Relaxed structures: amorphous SiO2/HfO2 with an oxide layer of 75% Ca and 25% Al

Each slab has the added oxide between SiO2 below and HfO2 above. Learned potentials melted, quenched and relaxed it. DFT then relaxed only its middle, for up to 12 steps.

A slab (Al2Ca6Hf24O105Si24), relaxed in r2SCAN:
161
Lattice="10.5 0 0 0 10.5 0 0 0 30" pbc="T T F"
O 4.485 0.013 5.462
O 4.401 7.62 5.525
O 4.502 2.638 6.009
O 2.312 8.982 6.102
Si 3.951 9.093 6.061
O 3.802 5.15 6.204
Si 5.057 1.201 6.459
O 6.688 1.162 6.624
O 2.048 3.235 6.837
Si 4.222 6.594 6.806
Si 3.596 3.694 6.853
O 0.42 6.954 7.239
Si 1.615 8.083 7.311
O 8.996 0.065 7.511
O 10.227 4.294 7.462
O 5.656 6.439 7.548
O 4.698 9.013 7.525
O 8.428 6.353 7.738
O 2.917 7.122 7.72
Si 7.608 0.792 7.94
Si 0.862 3.185 7.937
O 4.47 0.941 7.976
Si 9.959 5.845 7.978
O 0.477 1.61 8.12
O 0.916 9.347 8.112
Si 10.395 0.1 8.373
O 4.059 3.789 8.4
Si 6.963 6.134 8.44
O 6.933 4.547 8.731
Si 5.059 10.08 8.673
O 8.03 2.126 8.812
O 6.671 10.283 8.839
O 1.39 3.783 9.363
O 10.156 5.922 9.585
Si 7.436 3.353 9.668
Si 2.996 4.358 9.655
O 6.837 6.862 9.873
O 9.973 10.44 9.928
O 2.933 5.876 10.068
O 4.478 9.496 10.05
O 6.297 2.722 10.641
O 8.666 3.906 10.627
Si 9.568 5.259 10.919
O 3.701 3.68 10.973
O 4.111 1.266 11.203
Ca 2.593 7.748 11.181
Si 9.956 9.772 11.405
Si 4.87 2.682 11.468
Si 6.941 6.464 11.472
Si 4.51 10.229 11.53
O 0.453 8.535 11.563
O 8.582 6.27 11.715
O 0.311 5.023 11.939
O 8.449 9.389 11.878
O 6.172 5.193 12.008
O 5.985 10.309 12.186
O 6.432 7.777 12.257
O 3.3 9.602 12.309
O 10.374 0.492 12.421
Si 7.06 9.2 12.675
O 5.155 2.894 13.014
Ca 7.388 3.324 12.99
Ca 2.242 0.965 13.095
O 9.821 2.924 13.083
Ca 3.922 4.957 13.212
Si 0.492 4.05 13.263
O 1.962 3.49 13.45
O 2.696 6.983 13.44
Ca 0.239 7.332 13.481
Si 9.809 1.383 13.713
O 8.269 1.173 14.122
O 7.224 9.178 14.288
O 0.018 5.022 14.492
O 8.835 6.933 14.62
O 0.579 1.255 14.671
Si 2.815 7.878 14.827
O 1.432 8.818 14.795
O 7.894 4.412 14.902
O 4.126 8.874 14.972
O 3.008 0.752 15.154
Si 9.091 5.441 15.252
O 6.206 6.553 15.384
Al 7.42 7.726 15.356
O 4.134 4.486 15.453
Ca 2.458 2.912 15.85
Si 4.021 10.23 15.889
Hf 7.652 0.085 15.957
Hf 5.981 4.693 15.998
O 2.715 6.963 16.132
O 5.478 0.434 16.15
Hf 1.057 10.259 16.29
O 9.543 0.351 16.351
O 7.929 8.72 16.719
O 9.375 5.69 16.805
O 6.507 3.026 17.072
O 3.065 9.812 17.202
O 1.176 1.453 17.424
O 1.834 4.515 17.382
O 3.797 2.204 17.637
Hf 3.447 5.795 17.586
Al 5.472 1.616 17.743
O 9.439 3.059 17.747
O 5.402 5.324 17.744
O 7.513 0.847 17.818
O 0.244 9.18 17.763
Hf 9.697 1.123 18.302
Hf 10.497 4.798 18.265
O 4.401 7.572 18.43
Hf 9.14 8.066 18.623
O 5.275 10.456 18.681
O 7.528 6.878 18.77
Hf 7.527 3.46 18.909
Hf 2.353 2.142 19.015
Hf 3.748 9.293 19.163
O 10.484 6.632 19.252
O 5.993 2.15 19.487
O 8.929 10.034 19.54
O 3.452 5.53 19.585
Hf 5.798 6.444 19.564
Hf 6.922 0.25 19.829
O 1.161 3.81 19.778
O 9.111 4.482 19.761
O 0.515 1.3 19.927
O 8.469 1.994 19.964
O 2.928 0.508 20.107
O 6.292 4.525 20.107
O 3.604 2.922 20.417
O 6.422 8.911 20.454
O 9.018 8.056 20.744
O 3.128 8.432 20.87
Hf 10.149 2.955 20.993
Hf 2.671 4.639 21.231
Hf 5.349 2.942 21.41
Hf 10.101 6.437 21.472
O 5.934 6.69 21.582
Hf 9.936 9.88 21.566
O 6.138 0.838 21.668
O 1.593 6.208 21.813
Hf 2.497 1.117 22.048
O 9.687 4.542 22.094
Hf 7.359 8.16 22.129
O 9.645 1.374 22.191
O 1.745 3.045 22.22
O 4.379 4.669 22.322
O 7.167 3.249 22.386
O 1.212 10.172 22.351
O 0.125 8.083 22.599
Hf 2.216 8.241 22.603
O 8.301 9.839 22.747
O 8.423 6.582 22.835
O 4.213 1.86 22.872
Hf 7.935 1.498 23.306
Hf 5.02 6.382 23.345
O 3.333 9.973 23.303
Hf 5.253 10.425 23.285
Hf 8.059 4.625 23.52
O 5.818 8.453 23.455
O 3.266 7.114 23.847
O 6.405 5.383 24.319
O 8.658 2.969 24.425
O 6.493 0.806 24.476

A slab (Al2Ca6Hf24O105Si24), relaxed in r2SCAN:
161
Lattice="10.5 0 0 0 10.5 0 0 0 29" pbc="T T F"
O 0.985 2.749 5.483
O 1.237 5.369 5.609
O 4.037 5.784 5.681
O 2.299 7.861 5.835
O 2.121 0.061 5.857
O 10.129 0.573 5.858
O 9.185 4.072 6.065
Si 1.067 1.28 6.192
O 7.373 2.01 6.245
Si 0.334 4.105 6.18
O 6.572 4.59 6.168
Si 2.515 6.272 6.157
O 6.233 7.219 6.229
O 8.583 8.67 6.162
Si 5.492 5.781 6.495
Si 7.741 3.559 6.696
Si 1.964 9.177 6.732
O 6.373 9.893 6.702
Si 9.562 9.841 6.77
Si 7.108 8.425 6.861
Si 7.122 0.737 7.26
O 0.416 9.106 7.282
O 8.574 0.166 7.787
O 1.441 1.63 7.761
O 0.587 4.054 7.781
O 2.531 6.176 7.775
O 5.068 5.57 8.055
O 2.905 9.26 8.058
O 3.155 3.699 8.325
O 7.752 3.458 8.352
O 7.347 8.009 8.421
O 6.284 1.317 8.516
Si 1.657 3.068 8.497
Si 3.575 5.255 8.609
Si 7.013 2.513 9.427
Si 2.979 9.435 9.63
Si 7.253 7.66 10.04
O 2.317 0.296 10.127
O 1.364 2.737 10.074
O 4.517 9.573 10.054
O 3.261 5.588 10.16
O 2.277 8.06 10.178
O 6.347 6.424 10.303
O 5.817 3.072 10.401
O 8.255 2.263 10.505
O 0.581 6.005 10.61
O 8.802 7.386 10.583
Si 2.061 6.582 10.741
Si 1.222 1.264 10.822
O 10.348 0.55 10.871
O 6.784 8.992 10.971
O 8.805 4.78 11.27
Si 9.611 6.21 11.394
Si 5.28 9.705 11.49
O 6.182 0.749 11.627
Ca 8.477 10.456 11.594
Ca 5.178 5.508 11.73
Si 8.613 3.269 11.829
Si 5.846 2.344 11.913
O 4.674 8.192 12.238
O 2.576 6.572 12.306
O 1.855 1.442 12.403
O 4.193 0.066 12.538
O 2.073 9.182 12.545
O 7.179 3.003 12.636
O 4.592 3.008 12.688
O 9.782 2.832 12.827
Si 3.171 7.996 12.825
O 9.927 6.585 12.909
Si 2.673 0.159 12.993
Ca 1.299 3.659 13.852
O 5.371 5.389 13.916
O 8.809 10.137 13.92
Al 4.583 3.906 14.245
O 3.215 7.917 14.447
O 7.133 8.178 14.354
Ca 9.648 7.926 14.537
O 2.501 0.08 14.616
Si 7.516 9.661 14.827
O 6.425 0.341 14.883
Ca 9.288 1.788 14.863
O 3.11 4.347 15.135
Ca 5.433 7.089 15.222
Si 2.62 9.148 15.404
O 4.806 2.682 15.49
O 0.496 2.908 15.716
Al 6.222 1.778 15.796
O 7.591 2.868 15.775
O 1.13 8.712 15.926
O 8.108 9.41 16.341
O 3.864 9.205 16.419
Hf 3.774 3.735 17.035
O 5.876 4.626 17.373
O 2.006 4.641 17.475
O 6.108 1.772 17.566
Hf 0.546 3.202 17.642
O 9.372 4.454 17.605
O 9.446 7.144 17.617
O 9.293 1.879 17.664
O 2.594 2.145 17.659
Hf 7.635 3.383 17.739
O 2.467 7.151 17.839
O 5.891 7.563 17.768
Hf 0.712 8.27 17.938
Hf 7.904 8.496 18.111
Hf 3.966 8.482 18.273
O 9.774 9.522 18.594
O 2.07 9.629 18.579
O 4.053 4.74 19.012
Hf 5.822 5.843 19.104
Hf 9.389 5.756 19.244
O 7.411 10.115 19.166
O 4.415 10.153 19.202
Hf 9.254 0.791 19.289
Hf 2.605 0.938 19.26
O 7.548 4.78 19.338
Hf 2.273 5.682 19.268
Hf 5.901 0.97 19.352
O 0.561 4.573 19.519
O 0.672 1.713 19.581
O 7.659 2.135 19.731
O 0.632 7.173 19.709
O 7.751 7.249 19.734
O 4.215 2.079 19.833
O 4.199 7.173 19.81
O 2.415 0.804 21.414
O 5.924 0.807 21.411
O 9.425 0.807 21.407
O 2.413 6.056 21.415
O 5.922 6.061 21.411
O 9.419 6.06 21.418
O 2.418 3.328 21.613
O 5.92 3.332 21.604
O 9.419 3.334 21.605
O 2.428 8.581 21.61
O 5.927 8.584 21.602
O 9.43 8.582 21.61
Hf 0.666 2.214 21.897
Hf 4.17 2.216 21.899
Hf 7.672 2.216 21.893
Hf 0.676 7.465 21.904
Hf 4.176 7.467 21.897
Hf 7.676 7.467 21.898
Hf 2.418 4.799 22.999
Hf 5.921 4.801 22.993
Hf 9.419 4.8 22.999
Hf 2.428 10.05 22.999
Hf 5.929 10.049 22.994
Hf 9.43 10.053 22.994
O 0.671 0.839 23.368
O 4.173 0.841 23.367
O 7.681 0.841 23.362
O 0.665 3.648 23.425
O 4.173 3.652 23.424
O 7.668 3.65 23.421
O 0.67 6.089 23.376
O 4.169 6.091 23.365
O 7.668 6.093 23.371
O 0.681 8.897 23.431
O 4.183 8.9 23.425
O 7.676 8.9 23.423

A slab (Al2Ca6Hf24O105Si24), relaxed in r2SCAN:
161
Lattice="10.5 0 0 0 10.5 0 0 0 29" pbc="T T F"
O 3.092 10.142 5.449
O 5.09 1.649 5.466
O 2.459 2.173 5.482
O 7.808 2.2 5.731
O 2.63 7.328 5.756
Si 3.602 1.123 5.952
O 10.441 2.784 6.046
O 6.095 4.151 5.993
O 2.141 4.635 6.14
O 9.418 0.23 6.21
Si 6.279 2.517 6.183
O 0.182 6.115 6.202
Si 3.26 8.761 6.299
Si 1.507 3.139 6.379
Si 9.194 1.832 6.508
Si 1.749 6.162 6.532
O 4.846 8.746 6.523
O 8.343 5.433 6.639
O 9.32 8.074 6.766
O 6.265 6.781 6.939
Si 6.777 5.261 6.983
Si 9.443 6.507 7.138
O 7.219 9.412 7.061
Si 8.832 9.543 7.162
Si 6.088 8.315 7.429
O 3.617 1.126 7.583
O 6.202 2.205 7.782
O 2.619 8.9 7.777
O 1.699 2.822 7.974
O 8.988 1.961 8.133
O 1.749 6.509 8.139
O 6.53 4.688 8.483
Si 3.077 2.262 8.61
O 4.138 3.494 8.71
O 9.324 9.931 8.661
O 9.465 6.393 8.769
Si 5.746 3.326 8.86
Si 2.61 7.685 8.851
O 5.972 8.357 9.062
O 3.969 6.852 9.165
Si 9.364 0.908 9.291
O 0.403 1.31 9.572
O 1.849 8.418 10.032
Si 5.233 7.404 10.128
O 2.534 2.297 10.208
O 0.44 4.205 10.241
Si 9.961 5.626 10.198
O 5.926 2.916 10.394
Si 0.908 2.535 10.511
O 8.634 0.939 10.69
O 6.125 6.273 10.87
O 8.615 5.309 11.018
O 0.393 6.673 11.101
O 4.492 8.318 11.19
Si 1.024 8.21 11.402
Ca 2.553 5.456 11.726
O 0.088 9.43 11.759
Al 9.82 0.509 11.937
Si 7.288 5.721 11.948
O 0.297 2.104 11.957
Si 5.571 3.2 11.954
O 4.181 3.928 12.375
O 6.826 4.165 12.429
O 2.243 7.933 12.47
O 5.635 1.758 12.692
Si 3.835 8.486 12.671
O 3.938 10.091 12.896
O 7.64 6.569 13.206
O 8.763 0.62 13.288
Ca 8.795 3.086 13.438
Si 4.74 0.771 13.658
O 1.915 4.825 13.655
O 4.501 7.564 13.732
O 3.58 1.708 14.315
Hf 3.397 3.776 14.446
O 5.671 0.255 14.856
Si 8.961 0.439 14.887
O 9.861 4.131 14.978
O 10.434 7.125 14.953
O 0.021 0.668 15.18
O 4.92 4.732 15.313
Hf 0.792 5.458 15.308
Ca 8.247 7.285 15.317
O 8.046 1.755 15.41
O 8.447 9.588 15.614
O 2.25 3.072 15.933
O 2.651 6.251 15.932
Ca 4.584 7.833 15.865
Al 6.459 1.278 16.049
Ca 0.574 9.029 16.03
O 3.249 9.731 16.292
O 5.165 2.476 16.431
Hf 3.096 1.292 16.508
Ca 10.215 2.52 16.557
Si 5.239 4.105 16.791
O 6.722 4.455 17.322
O 0.854 4.923 17.395
O 6.588 8.107 17.397
O 9.355 7.922 17.476
O 1.507 0.544 17.594
O 6.627 0.468 17.562
O 9.366 0.714 17.839
O 4.107 4.578 17.845
Hf 2.645 5.978 17.866
O 1.49 7.905 17.894
Hf 8.203 9.547 17.928
O 4.015 7.477 18.16
O 3.917 1.08 18.3
Hf 2.921 9.404 18.342
O 9.18 3.396 18.514
Hf 7.539 4.344 19.125
Hf 10.393 7.58 19.204
Hf 5.745 7.831 19.191
Hf 0.253 0.638 19.262
Hf 5.618 0.762 19.291
Hf 0.239 4.341 19.293
O 9.316 5.821 19.454
O 9.54 9.379 19.54
O 4.493 9.496 19.541
O 1.107 2.51 19.675
O 6.694 2.553 19.725
O 1.531 5.995 19.709
O 6.927 9.548 19.693
O 6.654 6.096 19.751
O 1.584 9.657 19.811
O 0.261 0.792 21.407
O 5.51 0.787 21.418
O 0.256 4.287 21.407
O 5.506 4.282 21.42
O 0.258 7.789 21.408
O 5.507 7.778 21.42
O 2.79 0.786 21.602
O 8.038 0.785 21.612
O 2.786 4.291 21.605
O 8.033 4.282 21.62
O 2.788 7.789 21.604
O 8.036 7.784 21.615
Hf 1.672 2.538 21.886
Hf 6.922 2.532 21.907
Hf 1.671 6.039 21.888
Hf 6.921 6.033 21.906
Hf 1.673 9.539 21.888
Hf 6.925 9.534 21.902
Hf 4.256 0.785 22.999
Hf 9.514 0.786 22.997
Hf 4.255 4.286 23.001
Hf 9.513 4.283 22.999
Hf 4.255 7.785 23.001
Hf 9.512 7.785 22.998
O 0.309 2.538 23.364
O 3.109 2.538 23.415
O 5.551 2.532 23.379
O 8.366 2.532 23.432
O 0.308 6.036 23.365
O 3.109 6.039 23.42
O 5.552 6.031 23.379
O 8.367 6.036 23.428
O 0.307 9.54 23.363
O 3.108 9.537 23.423
O 5.551 9.535 23.369
O 8.365 9.536 23.428

A slab (Al2Ca6Hf24O105Si24), relaxed in r2SCAN:
161
Lattice="10.5 0 0 0 10.5 0 0 0 29" pbc="T T F"
O 4.387 8.602 5.486
O 2.157 7.042 5.626
O 7.006 9.18 5.651
O 1.742 9.541 5.704
O 4.971 0.527 5.896
O 9.665 8.575 5.914
Si 2.89 8.423 6.062
Si 5.517 9.542 6.203
O 5.868 2.868 6.341
O 10.315 5.756 6.306
O 10.125 0.453 6.434
O 2.182 4.626 6.366
O 7.888 6.806 6.41
O 8.047 4.34 6.51
Si 8.16 8.385 6.485
Si 0.329 9.527 6.524
O 3.144 2.26 6.649
Si 1.388 6 6.603
Si 4.702 1.822 6.808
O 0.4 2.81 6.824
Si 8.85 5.644 6.975
Si 1.938 3.24 7.129
Si 7.188 3.207 7.232
Si 9.874 1.693 7.406
O 8.286 2.009 7.388
O 3.113 8.473 7.679
O 5.635 9.435 7.816
O 1.496 6.551 8.135
O 8.072 8.752 8.079
O 0.643 9.047 8.062
O 4.987 1.571 8.4
O 8.966 5.626 8.598
Si 1.843 8.073 8.603
O 1.97 3.516 8.713
O 6.578 3.609 8.702
O 10.328 1.296 8.89
Si 6.776 9.222 8.943
Si 5.457 2.673 9.452
O 3.609 5.794 9.548
O 7.092 0.079 9.715
Si 2.889 4.407 9.757
O 4.191 3.432 9.996
Si 9.392 5.967 10.117
O 6.431 8.144 10.188
O 1.99 8.377 10.177
O 10.217 7.336 10.438
Si 10.233 1.117 10.501
O 9.966 4.586 10.694
Ca 5.492 5.452 10.669
O 6.261 2.286 10.76
O 7.973 6.279 10.808
O 0.064 10.072 10.847
Si 7.224 1.026 10.997
O 8.759 1.491 11.084
O 1.982 4.442 11.114
Si 0.622 8.562 11.068
O 0.633 2.219 11.269
Si 7.287 7.57 11.532
Si 0.551 3.813 11.64
O 8.05 8.731 12.29
O 6.715 0.611 12.439
O 4.526 4.548 12.393
O 6.478 6.62 12.613
O 0.867 8.338 12.628
Ca 2.464 5.496 13.141
O 0.465 4.234 13.167
O 7.731 4.203 13.246
Al 7.2 9.765 13.465
O 3.214 8.227 13.694
Si 7.112 5.618 13.848
Si 4.76 3.968 13.856
Hf 7.427 2.308 13.997
O 5.524 2.562 14.129
Si 1.61 8.227 14.106
O 5.83 8.959 14.083
O 8.143 0.36 14.451
O 5.753 5.115 14.613
O 3.387 4.13 14.673
O 1.229 6.766 14.67
O 8.131 6.352 14.842
Si 4.375 8.835 14.75
O 1.238 9.431 15.123
Ca 10.094 5.231 15.158
O 3.852 10.261 15.285
O 8.12 2.82 15.723
Ca 9.81 0.078 15.872
O 4.369 7.696 15.912
Al 2.4 0.022 16.198
O 1.089 1.307 16.271
Ca 4.238 5.348 16.283
Ca 7.963 7.422 17.172
O 10.137 6.295 17.356
O 5.979 6.368 17.534
O 3.145 1.183 17.606
O 9.988 3.648 17.601
O 9.975 8.992 17.587
O 2.544 9.214 17.582
Hf 8.001 2.688 17.716
O 6.114 3.797 17.665
O 2.772 6.538 17.712
O 6.179 9.01 17.706
O 2.92 3.762 17.758
Hf 1.224 2.506 17.883
Hf 4.582 7.77 17.948
O 9.144 1.066 17.989
Hf 1.036 7.637 17.995
O 6.473 1.345 18.106
Hf 4.658 2.417 18.279
Hf 9.825 5.111 19.123
O 8.093 6.185 19.143
O 1.062 1.02 19.24
Hf 6.303 5.212 19.194
Hf 6.214 10.211 19.245
Hf 9.861 10.18 19.216
Hf 2.775 5.181 19.312
Hf 2.8 10.398 19.273
O 0.991 6.313 19.537
O 4.526 6.294 19.526
O 8.076 3.67 19.576
O 4.521 1.012 19.693
O 1.096 3.765 19.681
O 1.076 8.968 19.7
O 4.45 9.007 19.657
O 8.045 9.397 19.725
O 4.54 3.761 19.764
O 2.792 4.933 21.377
O 6.294 4.929 21.376
O 9.791 4.932 21.376
O 2.799 10.178 21.372
O 6.293 10.182 21.375
O 9.8 10.183 21.372
O 2.795 2.405 21.563
O 6.29 2.404 21.567
O 9.792 2.407 21.57
O 2.792 7.653 21.573
O 6.297 7.652 21.564
O 9.789 7.656 21.57
Hf 1.043 3.522 21.856
Hf 4.542 3.524 21.858
Hf 8.041 3.522 21.858
Hf 1.042 8.769 21.855
Hf 4.545 8.77 21.857
Hf 8.042 8.772 21.855
Hf 2.795 0.934 22.954
Hf 6.291 0.936 22.958
Hf 9.794 0.934 22.956
Hf 2.789 6.184 22.963
Hf 6.293 6.186 22.96
Hf 9.788 6.184 22.961
O 1.04 4.888 23.331
O 4.539 4.892 23.333
O 8.04 4.892 23.331
O 1.047 10.138 23.327
O 4.546 10.141 23.329
O 8.046 10.145 23.323
O 1.046 2.08 23.379
O 4.54 2.085 23.386
O 8.04 2.085 23.385
O 1.036 7.33 23.385
O 4.545 7.333 23.384
O 8.038 7.336 23.39

A slab (Al2Ca6Hf24O105Si24), relaxed in r2SCAN:
161
Lattice="10.5 0 0 0 10.5 0 0 0 29" pbc="T T F"
O 2.104 0.169 5.549
O 1.002 2.716 5.486
O 2.278 7.878 5.508
O 9.487 4.816 5.603
O 1.642 5.239 5.615
O 3.65 2.209 5.751
O 10.461 9.365 5.811
Si 0.465 4.179 6.028
Si 2.14 1.703 6.101
Si 1.547 9.244 6.09
O 4.192 6.049 6.193
Si 2.596 6.413 6.213
O 9.032 7.354 6.194
O 7.857 9.764 6.157
O 6.905 5.936 6.251
O 5.622 3.816 6.35
O 6.033 1.217 6.523
Si 8.516 5.862 6.464
Si 9.152 8.893 6.622
Si 4.952 2.414 6.699
Si 5.515 5.344 6.866
Si 6.982 0.121 7.225
O 0.287 3.91 7.618
O 2.01 1.713 7.737
O 1.738 9.137 7.693
O 2.138 6.531 7.768
O 8.753 5.523 8.028
O 6.092 9.52 8.055
O 8.085 0.843 8.209
O 4.447 2.524 8.249
O 9.304 9.105 8.258
O 5.449 5.414 8.502
O 3.814 0.083 8.617
Si 2.284 7.912 8.59
Si 9.769 4.477 8.719
Si 3.244 1.565 8.779
O 3.886 8.082 8.839
Si 4.805 9.402 9.026
Si 9.237 10.497 9.066
O 0.035 0.924 9.24
O 0.093 5.542 9.737
O 9.084 3.469 9.778
O 1.494 7.849 9.936
Si 5.258 4.958 10.057
O 2.493 1.582 10.219
O 5.852 3.565 10.449
O 3.641 5.064 10.503
O 8.771 10.034 10.54
Si 0.939 1.202 10.603
Ca 6.815 1.656 10.592
O 5.186 9.583 10.574
Si 0.564 6.759 10.673
O 5.862 6.225 10.915
O 9.993 7.779 11.335
O 0.414 2.524 11.363
Si 9.431 3.228 11.418
O 0.702 10.316 11.448
Si 9.831 9.389 11.65
O 1.586 6.169 11.82
Si 2.956 5.267 11.934
O 8.392 2.171 11.968
Si 5.528 9.638 12.191
O 6.686 0.194 12.272
O 9.383 4.545 12.345
Si 5.731 6.531 12.483
O 5.859 8.118 12.694
O 2.517 4.053 12.83
O 4.093 6.134 12.956
O 9.273 9.523 13.121
O 4.301 10.23 13.091
O 6.586 5.561 13.396
Al 8.239 5.041 13.698
Ca 8.005 0.967 13.829
Ca 0.571 5.44 13.86
O 9.106 6.56 13.966
O 3.237 1.739 14.419
Si 4.395 0.661 14.454
Al 2.589 3.322 14.464
O 5.866 1.317 14.85
Si 3.689 6.03 14.764
O 2.243 6.706 14.769
O 8.204 3.801 14.95
Hf 8.912 8.362 14.86
O 1.038 3.676 15.095
O 3.882 4.451 15.083
O 7.273 9.436 15.095
O 4.691 6.904 15.644
O 10.178 9.701 15.659
O 4.244 10.106 15.708
Ca 6.117 3.577 15.872
Ca 2.362 8.764 15.929
O 9.203 7.237 16.488
Hf 6.179 10.282 16.502
Ca 9.977 3.488 16.608
O 8.009 0.555 17.223
O 0.945 1.236 17.337
O 6.185 5.241 17.479
O 6.238 8.562 17.603
Hf 10.004 10.304 17.571
O 5.685 1.563 17.657
Hf 4.903 6.846 17.682
O 0.921 8.646 17.74
O 0.521 5.244 17.817
O 3.509 8.3 17.92
Hf 10.084 7.026 18.164
O 8.166 3.487 18.281
O 3.543 5.63 18.413
O 9.058 8.918 18.772
O 3.064 2.918 18.942
Hf 7.694 1.647 19.002
O 9.572 1.306 19.069
O 3.225 0.206 19.243
Hf 1.395 1.585 19.213
Hf 1.93 4.948 19.214
Hf 7.138 4.948 19.157
O 8.441 6.493 19.206
Hf 4.543 1.681 19.257
Hf 7.26 8.466 19.336
Hf 2.224 8.797 19.308
O 5.94 6.84 19.698
O 6.054 3.152 19.818
O 1.16 6.888 19.767
O 0.82 10.205 19.816
O 6.366 10.405 19.75
O 0.728 3.37 19.85
O 2.122 1.564 21.435
O 7.369 1.56 21.423
O 2.125 5.062 21.441
O 7.372 5.067 21.425
O 2.122 8.557 21.434
O 7.37 8.559 21.429
O 4.842 1.553 21.623
O 10.097 1.563 21.624
O 4.847 5.056 21.632
O 10.098 5.059 21.629
O 4.845 8.553 21.629
O 10.097 8.561 21.623
Hf 0.715 3.311 21.923
Hf 5.958 3.305 21.907
Hf 0.716 6.81 21.92
Hf 5.964 6.806 21.917
Hf 0.713 10.31 21.914
Hf 5.959 10.305 21.912
Hf 3.378 1.552 23.02
Hf 8.625 1.56 23.008
Hf 3.381 5.053 23.025
Hf 8.625 5.059 23.012
Hf 3.377 8.552 23.02
Hf 8.628 8.56 23.011
O 2.086 3.304 23.398
O 4.529 3.299 23.442
O 7.333 3.312 23.374
O 9.773 3.308 23.444
O 2.086 6.812 23.397
O 4.529 6.801 23.447
O 7.335 6.811 23.39
O 9.775 6.812 23.438
O 2.086 10.309 23.386
O 4.529 10.302 23.445
O 7.334 10.316 23.381
O 9.775 10.31 23.437

A slab (Al2Ca6Hf24O105Si24), relaxed in r2SCAN:
161
Lattice="10.5 0 0 0 10.5 0 0 0 29" pbc="T T F"
O 3.56 4.599 5.465
O 1.228 3.155 5.668
O 6.222 5.467 5.719
O 5.62 2.829 5.791
O 1.014 5.761 5.818
O 0.452 0.403 6.062
Si 5.069 4.354 6.112
Si 2.032 4.522 6.117
O 8.871 6.285 6.133
O 6.392 0.08 6.176
O 6.923 8.059 6.24
O 0.21 8.219 6.323
Si 7.275 6.494 6.474
Si 0.953 1.858 6.629
Si 10.4 6.647 6.619
Si 6.131 1.59 6.743
Si 10.399 9.663 6.995
Si 7.186 9.444 7.055
O 2.431 1.623 7.238
O 8.786 9.761 7.165
O 7.603 1.926 7.302
O 10.278 2.245 7.683
O 4.848 4.446 7.718
O 2.263 4.556 7.729
O 5.017 1.381 7.897
O 8.531 4.134 8.058
O 7.056 6.276 8.066
Si 8.781 2.547 8.19
O 0.083 6.417 8.229
Si 3.51 1.493 8.431
O 0.661 9.747 8.441
O 6.623 9.384 8.59
Si 3.548 4.322 8.688
Si 7.683 5.137 8.996
O 3.064 0.186 9.24
O 3.448 2.837 9.335
Si 1.704 9.886 9.646
O 8.62 2.086 9.722
Si 10.303 6.412 9.824
O 6.565 4.483 9.94
O 3.554 5.381 9.86
O 8.824 5.766 9.97
O 2.244 8.473 10.155
Si 6.188 9.161 10.19
O 4.771 8.377 10.287
O 0.975 5.485 10.518
O 0.891 0.135 10.838
O 6.056 0.109 10.85
O 10.29 7.718 10.785
Si 2.507 5.55 11.071
O 7.134 8.12 11.125
Si 3.468 8.348 11.246
Si 8.881 2.333 11.287
O 10.484 2.508 11.544
Si 6.747 4.247 11.527
O 8.336 3.82 11.778
O 3.18 6.803 11.82
Si 0.97 1.239 11.969
O 5.891 2.986 11.977
Al 6.277 1.25 12.134
O 2.482 1.783 12.143
O 8.119 1.244 12.156
O 2.569 4.383 12.155
O 6.442 5.646 12.344
Si 10.132 7.626 12.448
Si 7.263 7.144 12.453
O 8.81 6.584 12.554
O 3.357 9.146 12.596
Si 2.8 3.084 13.049
Ca 10.1 4.725 13.11
O 0.754 6.699 13.186
O 9.8 8.97 13.165
O 0.349 0.913 13.438
O 6.021 0.628 13.708
O 6.93 7.903 13.821
Ca 8.058 10.055 13.812
O 4.056 3.097 13.981
Ca 2.76 7.5 14.008
O 1.487 3.188 14.121
Si 0.354 2.053 14.594
Ca 5.623 4.577 14.581
O 9.547 2.986 14.704
O 7.742 5.303 15.274
Al 5.935 1.109 15.364
O 3.909 5.958 15.393
O 6.73 2.688 15.549
O 0.852 1.332 15.915
Ca 3.056 3.05 15.97
Ca 7.517 7.346 16.002
O 7.267 0.055 16.096
O 4.317 0.957 16.116
Hf 8.275 3.72 16.217
O 4.923 4.005 17.106
Hf 4.024 5.83 17.336
O 9.876 4.493 17.364
O 9.225 2.039 17.519
O 2.185 4.697 17.486
O 5.723 7.012 17.463
O 9.511 7.262 17.497
O 2.316 7.221 17.58
Hf 0.589 0.981 17.865
O 2.386 2.109 17.852
Hf 7.74 0.641 17.966
Hf 3.946 0.727 18.037
Hf 0.599 5.951 17.996
O 5.889 1.476 18.103
O 7.509 4.07 18.284
O 2.025 10.114 18.27
O 9.678 10.12 18.374
O 7.331 9.337 18.719
O 4.405 9.436 18.793
Hf 5.718 3.33 18.961
Hf 9.171 8.311 19.13
Hf 9.315 3.404 19.168
Hf 5.867 8.01 19.168
Hf 2.538 8.401 19.16
Hf 2.392 3.565 19.277
O 4.11 4.578 19.365
O 0.483 2.071 19.589
O 0.578 4.699 19.584
O 0.611 7.463 19.601
O 4.031 2.015 19.69
O 7.805 1.957 19.707
O 4.059 7.13 19.688
O 7.632 7.07 19.729
O 2.343 3.174 21.32
O 5.846 3.177 21.317
O 9.337 3.18 21.321
O 2.359 8.423 21.313
O 5.852 8.426 21.313
O 9.345 8.428 21.319
O 2.348 0.648 21.509
O 5.852 0.651 21.508
O 9.35 0.65 21.511
O 2.351 5.896 21.512
O 5.851 5.898 21.515
O 9.351 5.902 21.523
Hf 0.599 1.764 21.802
Hf 4.1 1.765 21.797
Hf 7.599 1.769 21.8
Hf 0.604 7.011 21.802
Hf 4.103 7.014 21.799
Hf 7.6 7.017 21.805
Hf 2.349 4.428 22.905
Hf 5.848 4.428 22.905
Hf 9.347 4.429 22.909
Hf 2.354 9.676 22.898
Hf 5.852 9.679 22.897
Hf 9.351 9.68 22.902
O 0.601 0.323 23.328
O 4.101 0.327 23.322
O 7.603 0.329 23.325
O 0.593 3.132 23.275
O 4.098 3.134 23.272
O 7.592 3.135 23.278
O 0.603 5.574 23.335
O 4.097 5.577 23.33
O 7.598 5.579 23.334
O 0.608 8.382 23.269
O 4.107 8.385 23.27
O 7.597 8.387 23.277
